Relaxed structures from a DFT study of the aqueous equilibrium [Ga(H2O)6]³⁺ + C2H4NO2⁻ ⇌ [Ga(C2H4NO2)(H2O)4]²⁺ + 2 H2O; ligand, in any protonation state: acetohydroxamate

They can include metastable forms and fragments. Learned potentials proposed many of the starting structures.

A dissolved species (2 C, 1 Ga, 12 H, 1 N and 6 O atoms, charge +2, singlet), relaxed in B3LYP-D4 in a continuum of water:
22
pbc="F F F"
Ga 0.428 0.259 -0.591
C -1.722 -1.379 2.57
C -1.022 -0.564 1.542
O -0.396 -1.109 0.561
N -1.025 0.751 1.614
O -0.376 1.486 0.668
H -2.48 -2.005 2.075
H -0.992 -2.047 3.053
H -2.202 -0.745 3.327
O 2.183 0.186 0.452
O 1.238 1.737 -1.687
O 1.212 -1.173 -1.755
O -1.189 0.321 -1.837
H -1.491 1.278 2.352
H 3.001 0.035 -0.053
H 2.348 0.955 1.026
H 0.91 1.858 -2.595
H 2.21 1.78 -1.727
H 1.406 -0.934 -2.679
H 0.723 -2.015 -1.78
H -1.737 1.121 -1.746
H -1.025 0.203 -2.789

A dissolved species (2 C, 1 Ga, 14 H, 1 N and 7 O atoms, charge +2, singlet), relaxed in B3LYP-D4 in a continuum of water:
25
pbc="F F F"
Ga -0.01 -0.061 -1.112
C -0.152 0.112 3.788
C -0.631 0.14 2.365
O -1.304 1.109 1.922
N -0.301 -0.906 1.609
O -0.748 -1.071 0.332
H 0.42 -0.796 4.024
H -1.026 0.175 4.454
H 0.475 0.998 3.969
O 1.078 -1.646 -1.767
O 0.661 0.971 -2.726
O -1.034 1.549 -0.575
O -1.554 -0.628 -2.304
O 1.645 0.562 -0.122
H 0.262 0.736 -3.582
H -2.436 -0.362 -1.988
H 1.19 -1.742 -2.729
H 2.501 0.24 -0.454
H -1.216 1.458 0.432
H 0.254 -1.675 1.981
H -1.608 -1.578 -2.507
H 1.737 1.521 0.016
H -0.614 2.411 -0.736
H 0.785 -2.51 -1.429
H 1.625 0.995 -2.863

A dissolved species (2 C, 1 Ga, 14 H, 1 N and 7 O atoms, charge +2, singlet), relaxed in B3LYP-D4 in a continuum of water:
25
pbc="F F F"
Ga 1.022 0.277 0.188
C -2.922 -1.512 0.161
C -1.859 -0.574 -0.314
O -0.824 -0.398 0.399
N -2.059 0.028 -1.476
O -1.214 0.96 -2.014
H -2.481 -2.515 0.269
H -3.256 -1.179 1.155
H -3.78 -1.555 -0.523
O 0.929 0.598 2.193
O 1.815 -1.55 0.637
O 2.913 1.023 0.355
O 0.39 2.213 -0.014
O 1.056 -0.056 -1.665
H 0.079 2.631 0.808
H 1.479 -1.992 1.436
H 3.624 0.394 0.141
H 1.803 0.366 -2.115
H 1.756 0.487 2.694
H -0.362 2.239 -0.642
H 3.09 1.827 -0.165
H -2.906 -0.141 -2.02
H 0.243 0.095 2.665
H 1.738 -2.194 -0.089
H -0.274 0.526 -2.064

A dissolved species (2 C, 1 Ga, 12 H, 1 N and 6 O atoms, charge +2, singlet), relaxed in B3LYP-D4 in a continuum of water:
22
pbc="F F F"
Ga 0.122 0.372 0.664
C -0.329 -1.477 -3.033
C -0.425 -0.852 -1.687
O 0.609 -0.376 -1.09
N -1.584 -0.768 -1.068
O -1.658 -0.193 0.165
H 0.076 -0.738 -3.742
H -1.307 -1.83 -3.385
H 0.375 -2.322 -2.984
O 2.027 0.913 0.972
O 0.515 -1.391 1.623
O -0.155 2.239 -0.116
O -0.489 1.112 2.43
H -2.462 -1.117 -1.455
H 2.704 0.358 0.543
H 2.307 1.034 1.897
H -0.271 -1.847 1.973
H 1.167 -1.368 2.345
H 0.405 2.959 0.223
H -1.073 2.563 -0.086
H -0.374 2.067 2.576
H -0.18 0.66 3.236

A dissolved species with 12 outer waters (2 C, 1 Ga, 36 H, 1 N and 18 O atoms, charge +2, singlet), relaxed in B3LYP-D4 in a continuum of water:
58
pbc="F F F"
Ga -0.216 -0.008 0.099
C -2.809 -1.199 3.198
C -1.92 -0.525 2.213
O -1.18 -1.194 1.411
N -1.879 0.79 2.147
O -1.053 1.399 1.252
H -3.51 -1.852 2.656
H -2.193 -1.832 3.855
H -3.37 -0.473 3.801
O 1.42 -0.066 1.289
O 0.521 1.412 -1.053
O 0.659 -1.464 -0.906
O -1.876 -0.092 -1.018
H -2.431 1.402 2.748
H 2.296 -0.134 0.797
H 1.474 0.745 1.879
H 0.409 1.274 -2.038
H 1.445 1.758 -0.899
H 0.372 -1.608 -1.85
H 0.777 -2.357 -0.467
H -2.093 0.655 -1.655
H -2.127 -0.953 -1.446
O 2.888 4.025 1.474
H 2.529 4.916 1.333
H 3.728 4.165 1.942
O -2.463 -2.491 -2.083
H -2.28 -3.034 -1.266
H -3.372 -2.687 -2.355
O -0.227 -1.746 -3.403
H 0.188 -2.395 -3.991
H -1.101 -2.123 -3.135
O -2.39 1.946 -2.605
H -2.237 2.609 -1.888
H -1.553 1.883 -3.106
O 3.727 -0.111 0.021
H 3.616 0.794 -0.357
H 3.707 -0.71 -0.741
O 1.208 2.151 2.702
H 1.758 2.858 2.298
H 0.337 2.201 2.253
O -1.836 -3.667 0.255
H -0.901 -3.956 0.202
H -1.761 -2.828 0.758
O 0.063 0.984 -3.626
H 0.74 1.226 -4.276
H -0.038 0.004 -3.682
O 1.458 -2.514 2.69
H 2.341 -2.616 3.076
H 1.454 -1.613 2.296
O 0.961 -3.774 0.348
H 1.681 -4.351 0.052
H 1.218 -3.44 1.247
O -2.142 3.417 -0.295
H -1.508 4.148 -0.247
H -1.764 2.715 0.286
O 2.968 2.404 -0.724
H 3.294 2.888 -1.498
H 2.996 3.041 0.032
